Relaxed structures from a DFT study of the etch step *YF2 + HCl(g) → *YF2-Cl + H (on 1 O) (HCl splitting its H-Cl bond) on fluorinated bixbyite Y2O3(111), with 3.1 bridging F per nm²

They can include metastable forms, forms that only their symmetry keeps from distorting, and reference structures, such as a clean host or a free molecule. Many lattices were held, and may come from another functional. Learned potentials proposed many of the starting structures, and made any amorphous part.

A slab (1 Cl, 12 F, 1 H, 66 O and 48 Y atoms), relaxed in r2SCAN+rVV10 with the first 43 atoms held:
128
Lattice="14.9658 0 0 -7.4829 12.9608 0 0 0 25" pbc="T T F"
F 4.047 0.017 6.001
F 12.923 3.493 6
F 5.474 9.456 6.006
F 0.049 6.609 6.212
F -1.782 9.61 6.212
F 1.732 9.696 6.212
O 3.622 6.319 6.573
O -3.82 6.661 6.574
O 0.197 12.935 6.573
O 10.936 0.109 6.799
O 9.258 3.16 6.781
O 2.113 3.43 6.799
O 5.593 3.358 6.781
O 7.597 6.435 6.781
O 9.4 9.412 6.8
Y -1.973 5.538 7.064
Y 3.67 8.479 7.064
Y -1.698 11.896 7.064
Y 3.773 2.04 7.223
Y 7.346 2.067 7.154
Y 11.31 2.242 7.223
Y 9.499 5.325 7.154
Y 5.602 5.561 7.154
Y 7.366 8.671 7.223
Y 0 8.637 7.348
Y 1.765 5.469 7.401
Y -3.626 8.694 7.401
Y 1.86 11.75 7.402
Y 0.272 2.369 7.498
Y -5.563 11.536 7.499
Y 5.291 12.004 7.497
O 1.866 0.789 7.745
O 13.347 1.215 7.743
O 7.237 10.947 7.746
O 5.519 0.789 8.097
O 11.52 4.381 8.097
O -0.263 4.499 8.07
O 5.409 7.783 8.095
O 3.713 10.479 8.072
O -3.451 10.934 8.072
O -1.658 7.551 8.281
O 1.77 7.746 8.28
O -0.112 10.617 8.281
O 7.582 2.316 9.305
O 5.701 5.229 9.303
O 9.165 5.396 9.3
O 11.041 1.945 9.467
O 3.651 2.426 9.465
O 7.759 8.587 9.457
O 2.038 5.148 9.622
O -4.044 8.618 9.61
O 2.002 12.143 9.624
O 0.251 2.146 9.723
O -5.753 11.667 9.719
O 5.497 12.102 9.723
Y 2.118 0.928 10.093
Y 13.097 1.363 10.104
Y 7.233 10.658 10.1
Y 5.635 1.339 10.198
Y 10.99 4.208 10.191
Y 5.828 7.41 10.186
Y 0.011 4.319 10.307
Y -3.743 10.792 10.295
Y 3.735 10.796 10.305
Y 7.478 4.315 10.367
Y 9.146 1.225 10.466
Y 3.979 4.418 10.471
Y 1.875 7.27 10.512
Y 9.325 7.302 10.451
Y -2.132 7.703 10.495
Y 0.242 10.939 10.514
O -0.25 6.498 10.869
O 1.981 9.489 10.898
O -1.741 9.924 10.876
O 4.028 0.002 10.982
O 12.949 3.486 11.007
O 5.48 9.461 10.997
O 7.209 0.055 11.18
O 11.304 6.211 11.169
O 3.93 6.694 11.165
O 5.788 3.221 11.404
O 9.28 3.398 11.385
O 7.396 6.342 11.36
O 13.187 0.88 12.338
O 1.633 1.082 12.318
O 7.603 10.984 12.332
O 9.445 7.856 12.542
O -4.036 10.639 12.516
O 3.754 11.124 12.528
O 9.554 0.853 12.56
O 0.291 4.175 12.563
O 3.419 4.269 12.553
O -1.883 7.839 12.827
O 0.226 10.638 12.848
O 1.623 7.394 12.895
Y -0.301 6.294 13.08
Y 2.184 9.61 13.127
Y -1.941 10.044 13.111
Y -1.757 3.166 13.219
Y 5.625 9.859 13.206
Y -3.865 12.879 13.188
Y 7.474 12.953 13.267
Y 3.697 6.408 13.393
Y -3.784 6.602 13.406
Y 0.112 12.917 13.415
Y 1.976 3.043 13.532
Y 9.363 3.067 13.539
Y 7.637 6.587 13.517
Y 11.304 0.151 13.562
Y 5.459 3.321 13.588
Y 9.177 9.717 13.559
O -2.111 5.211 13.814
O 5.729 5.52 13.792
O 4.024 8.548 13.814
O -1.928 12.159 13.812
O 7.364 2.19 13.911
O 9.384 5.279 13.89
O 3.812 1.929 13.99
O 11.362 2.312 14.072
O 7.284 8.689 14.066
F -0.048 2.029 14.407
F 5.743 11.896 14.414
F -5.698 11.985 14.405
F -3.987 8.664 14.599
F 2.013 12.057 14.596
F 2.263 5.017 14.843
H 3.334 4.561 15.866
Cl 4.401 4.097 16.531

A slab (1 Cl, 12 F, 1 H, 66 O and 48 Y atoms), relaxed in r2SCAN+rVV10 with the first 43 atoms held:
128
Lattice="14.9658 0 0 -7.4829 12.9608 0 0 0 25" pbc="T T F"
F 4.047 0.017 6.001
F 12.923 3.493 6
F 5.474 9.456 6.006
F 0.049 6.609 6.212
F -1.782 9.61 6.212
F 1.732 9.696 6.212
O 3.622 6.319 6.573
O -3.82 6.661 6.574
O 0.197 12.935 6.573
O 10.936 0.109 6.799
O 9.258 3.16 6.781
O 2.113 3.43 6.799
O 5.593 3.358 6.781
O 7.597 6.435 6.781
O 9.4 9.412 6.8
Y -1.973 5.538 7.064
Y 3.67 8.479 7.064
Y -1.698 11.896 7.064
Y 3.773 2.04 7.223
Y 7.346 2.067 7.154
Y 11.31 2.242 7.223
Y 9.499 5.325 7.154
Y 5.602 5.561 7.154
Y 7.366 8.671 7.223
Y 0 8.637 7.348
Y 1.765 5.469 7.401
Y -3.626 8.694 7.401
Y 1.86 11.75 7.402
Y 0.272 2.369 7.498
Y -5.563 11.536 7.499
Y 5.291 12.004 7.497
O 1.866 0.789 7.745
O 13.347 1.215 7.743
O 7.237 10.947 7.746
O 5.519 0.789 8.097
O 11.52 4.381 8.097
O -0.263 4.499 8.07
O 5.409 7.783 8.095
O 3.713 10.479 8.072
O -3.451 10.934 8.072
O -1.658 7.551 8.281
O 1.77 7.746 8.28
O -0.112 10.617 8.281
O 7.573 2.324 9.303
O 5.665 5.222 9.314
O 9.16 5.409 9.298
O 11.03 1.947 9.462
O 3.65 2.428 9.481
O 7.756 8.581 9.464
O 2.043 5.147 9.633
O -4.038 8.611 9.614
O 1.996 12.162 9.614
O 0.251 2.135 9.727
O -5.748 11.673 9.725
O 5.504 12.102 9.713
Y 2.112 0.941 10.116
Y 13.092 1.363 10.096
Y 7.233 10.658 10.103
Y 5.635 1.346 10.185
Y 10.986 4.21 10.187
Y 5.814 7.407 10.193
Y 0.006 4.32 10.308
Y 7.479 4.328 10.34
Y -3.736 10.772 10.28
Y 3.735 10.81 10.296
Y 9.142 1.232 10.467
Y 3.951 4.419 10.525
Y 1.868 7.298 10.514
Y 9.33 7.307 10.462
Y -2.101 7.679 10.518
Y 0.235 10.949 10.506
O -0.229 6.479 10.889
O 1.98 9.534 10.866
O -1.74 9.911 10.877
O 12.934 3.484 10.98
O 5.475 9.457 10.996
O -3.449 12.959 10.982
O 7.198 0.07 11.176
O 11.307 6.211 11.175
O 3.922 6.667 11.206
O 5.793 3.235 11.403
O 9.268 3.408 11.379
O 7.38 6.334 11.375
O 13.179 0.864 12.313
O 7.61 10.99 12.331
O 1.703 1.107 12.398
O 0.267 4.111 12.529
O -4.038 10.636 12.503
O 3.775 11.142 12.509
O 9.542 0.852 12.562
O 9.448 7.853 12.555
O 3.461 4.209 12.679
O 1.625 7.52 12.792
O -1.834 7.822 12.843
O 0.208 10.661 12.831
Y -0.198 6.247 13.149
Y 2.179 9.666 13.117
Y -1.932 10.015 13.115
Y -3.888 12.795 13.141
Y -1.785 3.168 13.195
Y 5.621 9.867 13.207
Y -0.005 0.014 13.273
Y 3.613 6.45 13.426
Y -3.742 6.603 13.409
Y 0.097 12.92 13.404
Y 9.365 3.078 13.535
Y 5.522 3.411 13.537
Y 7.647 6.598 13.528
Y 11.309 0.153 13.553
Y 9.17 9.716 13.564
Y 1.868 3.152 13.712
O -2.086 5.213 13.804
O 4.01 8.572 13.827
O -1.946 12.154 13.804
O 7.362 2.214 13.909
O 9.392 5.286 13.893
O 5.715 5.542 13.884
O 11.346 2.311 14.057
O 7.284 8.695 14.07
O 3.954 1.865 14.159
F -0.171 2.015 14.355
F 1.709 5.431 14.423
F 5.747 11.902 14.405
F -5.688 11.959 14.395
F 2.015 11.997 14.549
F -3.939 8.702 14.563
H 3.762 1.886 15.121
Cl 2.288 2.911 16.312
